Relaxed crystal structures

KDy(CO3)2 (C2/c), relaxed in PBE0:
{"group": "C2/c", "cell": {"a": 8.389, "b": 9.565, "c": 6.998, "beta": 110.36}, "sites": [["K", "4e", 0, 0.1197, 0.25], ["Dy", "4e", 0, 0.5921, 0.25], ["C", "8f", 0.2292, 0.3732, 0.2492], ["O", "8f", 0.0834, 0.3831, 0.1016], ["O", "8f", 0.1775, 0.2326, 0.7327], ["O", "8f", 0.2327, 0.0258, 0.6239]]}

KLu(CO3)2 (C2/c), relaxed in PBE0:
{"group": "C2/c", "cell": {"a": 8.363, "b": 9.439, "c": 6.931, "beta": 110.47}, "sites": [["K", "4e", 0, 0.1182, 0.25], ["Lu", "4e", 0, 0.5925, 0.25], ["C", "8f", 0.2285, 0.3733, 0.247], ["O", "8f", 0.0813, 0.3813, 0.099], ["O", "8f", 0.1747, 0.2317, 0.7344], ["O", "8f", 0.2356, 0.0241, 0.6252]]}

NaLu(CO3)2 (C2/c), relaxed in PBE0:
{"group": "C2/c", "cell": {"a": 7.456, "b": 9.858, "c": 6.837, "beta": 107.1}, "sites": [["Na", "4e", 0, 0.0986, 0.25], ["Lu", "4e", 0, 0.5784, 0.25], ["C", "8f", 0.2297, 0.354, 0.2407], ["O", "8f", 0.0832, 0.3887, 0.0918], ["O", "8f", 0.2129, 0.2671, 0.7478], ["O", "8f", 0.2006, 0.0543, 0.6291]]}

TlLu(CO3)2 (C2/c), relaxed in PBE0:
{"group": "C2/c", "cell": {"a": 8.75, "b": 9.216, "c": 7.112, "beta": 111.48}, "sites": [["Tl", "4e", 0, 0.1014, 0.25], ["Lu", "4e", 0, 0.5954, 0.25], ["C", "8f", 0.2229, 0.373, 0.2391], ["O", "8f", 0.0799, 0.3777, 0.0938], ["O", "8f", 0.1729, 0.2237, 0.7496], ["O", "8f", 0.2508, 0.0266, 0.6283]]}

TlLu(CO3)2 (P321), relaxed in PBE0:
{"group": "P321", "cell": {"a": 8.377, "c": 6.915}, "sites": [["Tl", "3e", 0.6896, 0, 0], ["Lu", "3f", 0.3572, 0, 0.5], ["C", "2d", "1/3", "2/3", 0.3691], ["C", "2d", "1/3", "2/3", 0.7544], ["C", "2c", 0, 0, 0.3042], ["O", "6g", 0.1963, 0.6939, 0.3746], ["O", "6g", 0.1649, 0.537, 0.7548], ["O", "6g", 0.1649, 0.0291, 0.3005]]}

BaCa(CO3)2 (P321), relaxed in PBE0:
{"group": "P321", "cell": {"a": 8.685, "c": 6.196}, "sites": [["Ba", "3e", 0.6872, 0, 0], ["Ca", "3f", 0.3603, 0, 0.5], ["C", "2d", "1/3", "2/3", 0.3532], ["C", "2d", "1/3", "2/3", 0.8135], ["C", "2c", 0, 0, 0.2646], ["O", "6g", 0.1905, 0.6756, 0.3568], ["O", "6g", 0.1796, 0.526, 0.8164], ["O", "6g", 0.1495, 0.0046, 0.2583]]}

NaLa(CO3)2 (Pmc21), relaxed in PBE0:
{"group": "Pmc2_1", "cell": {"a": 5.037, "b": 8.478, "c": 6.108}, "sites": [["La", "2a", 0, 0.1789, 0.76], ["Na", "2b", 0.5, 0.3918, 0.256], ["C", "2a", 0, 0.4944, 0.9414], ["C", "2b", 0.5, 0.9626, 0.0641], ["O", "2a", 0, 0.6448, 0.9506], ["O", "4c", 0.2179, 0.4169, 0.9315], ["O", "2b", 0.5, 0.8186, 0.1255], ["O", "4c", 0.277, 0.0327, 0.039]]}

TlLu(CO3)2 (R-3), relaxed in PBE0:
{"group": "R-3", "cell": {"a": 5.218, "c": 18.915}, "sites": [["Tl", "3a", 0, 0, 0], ["Lu", "3b", 0, 0, 0.5], ["C", "6c", 0, 0, 0.2334], ["O", "18f", 0.1957, -0.0789, 0.2343]]}

BaZn(CO3)2 (R-3), relaxed in PBE0:
{"group": "R-3", "cell": {"a": 5.01, "c": 17.334}, "sites": [["Ba", "3a", 0, 0, 0], ["Zn", "3b", 0, 0, 0.5], ["C", "6c", 0, 0, 0.237], ["O", "18f", 0.2059, -0.0798, 0.2394]]}

TlLu(CO3)2 (P21/m), relaxed in PBE0:
{"group": "P2_1/m", "cell": {"a": 9.251, "b": 5.281, "c": 6.29, "beta": 97.12}, "sites": [["Tl", "2e", 0.0454, 0.25, 0.2645], ["Lu", "2e", 0.5998, 0.25, 0.1825], ["C", "2e", 0.1693, 0.25, 0.7952], ["C", "2e", 0.5847, 0.25, 0.7241], ["O", "2e", 0.0414, 0.25, 0.8494], ["O", "4f", 0.2326, 0.0397, 0.7647], ["O", "2e", 0.5955, 0.25, 0.5298], ["O", "4f", 0.5804, 0.4553, 0.8358]]}

RbLu(CO3)2 (P21/m), relaxed in PBE0:
{"group": "P2_1/m", "cell": {"a": 8.568, "b": 5.308, "c": 6.349, "beta": 102.57}, "sites": [["Rb", "2e", 0.1207, 0.25, 0.2691], ["Lu", "2e", 0.6151, 0.25, 0.1967], ["C", "2e", 0.1402, 0.25, 0.7595], ["C", "2e", 0.591, 0.25, 0.735], ["O", "2e", 0.0096, 0.25, 0.815], ["O", "4f", 0.2095, 0.0416, 0.7252], ["O", "2e", 0.6012, 0.25, 0.5429], ["O", "4f", 0.5875, 0.4548, 0.8453]]}
